Relaxed crystal structures

RbHoSe2 (R-3m), relaxed in r2SCAN+rVV10:
{"group": "R-3m", "cell": {"a": 4.175, "c": 23.706}, "sites": [["Rb", "3a", 0, 0, 0], ["Ho", "3b", 0, 0, 0.5], ["Se", "6c", 0, 0, 0.2321]]}

AuTaN2 (R-3m), relaxed in r2SCAN+rVV10:
{"group": "R-3m", "cell": {"a": 3.137, "c": 18.651}, "sites": [["Au", "3a", 0, 0, 0], ["Ta", "3b", 0, 0, 0.5], ["N", "6c", 0, 0, 0.1103]]}

PbHgO2 (R-3m), relaxed in r2SCAN+rVV10:
{"group": "R-3m", "cell": {"a": 3.792, "c": 19.541}, "sites": [["Hg", "3a", 0, 0, 0], ["Pb", "3b", 0, 0, 0.5], ["O", "6c", 0, 0, 0.1007]]}
